Relaxed structures: P63mc GaN(11-20) on Cmc21 Bi2GeO5(100)

1 cell of GaN(11-20) on 1 of Bi2GeO5(100), with [0001] along [001]; the film is strained by +3.3% and −0.5% in the plane and −0.5% along its normal. The learned potential PET-MAD placed the film on the substrate, for up to three pairs of terminations. DFT then relaxed up to 6 Å on each side of the interface, with the rest of the substrate held and the rest of the film rigid, and the same atoms of each slab alone.

The interface (12 Bi, 24 Ga, 6 Ge, 24 N and 30 O atoms), relaxed in r2SCAN+rVV10:
96
Lattice="5.356 0 0 0 5.4836 0 0 0 56" pbc="T T F"
O 4.488 0.635 7.321
O 1.809 4.865 7.319
Bi 2.648 1.027 8.213
Bi 5.326 4.469 8.208
O 0.733 0.476 9.7
O 3.412 5.013 9.698
O 3.947 2.351 10.532
O 1.27 3.139 10.53
Ge 0.226 1.696 10.819
Ge 2.904 3.795 10.817
O 0.362 1.156 12.466
O 3.04 4.335 12.464
Bi 2.695 1.226 13.464
Bi 0.017 4.258 13.464
O 4.139 0.052 14.734
O 1.461 5.431 14.734
O 1.461 2.69 14.764
O 4.139 2.794 14.764
Bi 0.017 1.516 16.033
Bi 2.695 3.968 16.033
O 3.13 1.806 17.147
O 0.452 3.678 17.147
O 1.132 0.492 18.667
Ge 2.844 1.027 18.667
Ge 0.166 4.457 18.667
O 3.81 4.992 18.667
O 3.13 1.806 20.187
O 0.452 3.678 20.187
Bi 0.017 1.516 21.3
Bi 2.695 3.968 21.3
O 4.139 0.052 22.599
O 1.461 2.69 22.57
O 4.139 2.794 22.57
O 1.461 5.431 22.599
Bi 2.695 1.226 23.869
Bi 0.017 4.258 23.869
O 0.342 1.123 24.865
O 3.02 4.366 24.864
Ge 0.204 1.697 26.497
Ge 2.882 3.796 26.498
O 3.917 2.341 26.757
O 1.239 3.152 26.757
O 0.682 0.547 27.694
O 3.361 4.948 27.693
Bi 2.442 1.141 29.145
Bi 5.12 4.359 29.144
O 4.491 0.768 29.946
O 1.812 4.734 29.947
N 1.7 1.902 31.297
N 4.377 3.6 31.298
Ga 5.119 1.817 31.402
Ga 2.441 3.685 31.403
Ga 2.398 0.943 32.863
N 4.383 0.894 32.923
N 1.705 4.609 32.922
Ga 5.076 4.56 32.863
N 1.712 1.847 34.465
Ga 5.078 1.831 34.487
Ga 2.4 3.673 34.487
N 4.39 3.657 34.466
Ga 2.398 0.927 36.047
Ga 5.077 4.577 36.047
N 4.387 0.918 36.059
N 1.709 4.586 36.058
N 1.711 1.839 37.628
Ga 5.078 1.838 37.63
Ga 2.401 3.666 37.629
N 4.389 3.666 37.63
Ga 2.401 0.924 39.211
N 4.389 0.924 39.212
N 1.711 4.581 39.211
Ga 5.078 4.58 39.213
N 1.711 1.839 40.794
Ga 5.078 1.838 40.795
Ga 2.401 3.666 40.794
N 4.389 3.666 40.795
Ga 2.401 0.924 42.377
N 4.389 0.924 42.378
N 1.711 4.581 42.377
Ga 5.078 4.58 42.378
N 1.711 1.839 43.96
Ga 5.078 1.838 43.961
Ga 2.401 3.666 43.96
N 4.389 3.666 43.961
Ga 2.405 0.918 45.517
N 4.396 0.932 45.544
N 1.718 4.571 45.544
Ga 5.083 4.586 45.518
N 1.706 1.839 47.132
N 4.385 3.664 47.132
Ga 5.074 1.858 47.166
Ga 2.397 3.645 47.167
Ga 2.532 0.727 48.468
Ga 5.211 4.776 48.469
N 4.35 0.921 48.681
N 1.672 4.581 48.681

The strained slab of P63mc GaN(11-20) alone (24 Ga and 24 N atoms), relaxed in r2SCAN+rVV10:
48
Lattice="5.356 0 0 0 5.4836 0 0 0 30.72" pbc="T T F"
N 1.672 1.848 6.686
N 4.35 3.661 6.686
Ga 5.208 2.032 6.892
Ga 2.53 3.477 6.892
Ga 2.392 0.909 8.198
N 4.378 0.923 8.234
N 1.699 4.587 8.234
Ga 5.069 4.601 8.199
N 1.712 1.834 9.826
Ga 5.076 1.846 9.844
Ga 2.398 3.663 9.843
N 4.39 3.676 9.826
Ga 2.395 0.928 11.402
N 4.384 0.924 11.408
N 1.706 4.586 11.407
Ga 5.073 4.582 11.402
N 1.708 1.842 12.983
Ga 5.075 1.841 12.984
Ga 2.398 3.669 12.983
N 4.386 3.668 12.984
Ga 2.398 0.927 14.566
N 4.386 0.926 14.567
N 1.708 4.584 14.566
Ga 5.075 4.583 14.567
N 1.708 1.842 16.149
Ga 2.398 3.669 16.149
N 4.386 3.668 16.15
Ga 5.075 1.841 16.15
Ga 2.398 0.927 17.732
N 4.386 0.926 17.733
N 1.708 4.584 17.732
Ga 5.075 4.583 17.733
N 1.708 1.842 19.314
Ga 5.075 1.841 19.316
Ga 2.398 3.669 19.315
N 4.386 3.668 19.316
Ga 2.402 0.921 20.872
N 4.393 0.935 20.898
N 1.716 4.574 20.898
Ga 5.08 4.589 20.873
N 1.703 1.842 22.487
Ga 5.071 1.861 22.52
Ga 2.394 3.648 22.521
N 4.382 3.667 22.487
Ga 2.529 0.73 23.823
Ga 5.208 4.779 23.824
N 4.347 0.924 24.036
N 1.669 4.584 24.036
